Relaxed structures from a DFT study of gaseous Rh(EtCp)(C2H4); name: (ethylcyclopentadienyl)(ethylene)rhodium

They can include metastable forms and fragments. An ion may have rearranged or come apart. Learned potentials proposed many of the starting structures.

The neutral form of Rh(EtCp)(C2H4) (9 C, 13 H and 1 Rh atoms, singlet), relaxed in ωB97X-D3(BJ):
23
pbc="F F F"
Rh 0.997 -1.216 -0.19
C 1.037 0.874 -0.954
C 0.103 0.621 0.135
C -1.379 0.871 0.089
C -1.719 2.337 0.377
C 0.883 0.39 1.345
C 2.227 0.31 0.957
C 2.322 0.608 -0.463
H 0.768 1.155 -1.971
H -1.877 0.216 0.822
H -1.761 0.583 -0.903
H -2.806 2.507 0.34
H -1.244 3.004 -0.36
H -1.361 2.636 1.375
H 0.478 0.247 2.346
H 3.072 0.077 1.606
H 3.249 0.632 -1.037
C -0.342 -2.373 -1.252
C -0.43 -2.668 0.146
H 0.176 -3.083 -1.912
H -1.132 -1.803 -1.754
H 0.024 -3.597 0.52
H -1.287 -2.329 0.737

The cation of Rh(EtCp)(C2H4) (9 C, 13 H and 1 Rh atoms, charge +1, doublet), relaxed in ωB97X-D3(BJ):
23
pbc="F F F"
Rh 1.088 -1.251 0.026
C 0.923 0.693 -0.905
C 0.085 0.594 0.294
C -1.399 0.804 0.334
C -1.731 2.303 0.376
C 0.963 0.46 1.417
C 2.29 0.354 0.91
C 2.271 0.582 -0.51
H 0.554 0.852 -1.919
H -1.814 0.298 1.219
H -1.857 0.344 -0.556
H -2.821 2.448 0.404
H -1.342 2.825 -0.511
H -1.301 2.78 1.27
H 0.655 0.377 2.46
H 3.189 0.186 1.506
H 3.14 0.584 -1.169
C -0.202 -2.352 -1.383
C -0.641 -2.602 -0.097
H 0.494 -3.039 -1.882
H -0.723 -1.645 -2.034
H -0.301 -3.496 0.443
H -1.522 -2.1 0.311

The anion of Rh(EtCp)(C2H4) (9 C, 13 H and 1 Rh atoms, charge -1, doublet), relaxed in ωB97X-D3(BJ):
23
pbc="F F F"
Rh 0.32 -0.732 -0.908
C -0.4 1.459 -0.595
C 0.563 1.147 0.419
C 0.343 1.173 1.91
C -0.917 0.433 2.362
C 1.802 0.892 -0.237
C 1.611 1.039 -1.652
C 0.248 1.383 -1.868
H -1.447 1.716 -0.428
H 0.3 2.222 2.266
H 1.224 0.72 2.397
H -1.035 0.465 3.46
H -0.87 -0.615 2.026
H -1.82 0.877 1.912
H 2.742 0.651 0.264
H 2.377 0.925 -2.42
H -0.222 1.565 -2.836
C -0.71 -2.332 -1.726
C -0.695 -2.424 -0.278
H -0.083 -3.033 -2.3
H -1.647 -2.085 -2.247
H -0.06 -3.194 0.191
H -1.624 -2.251 0.287
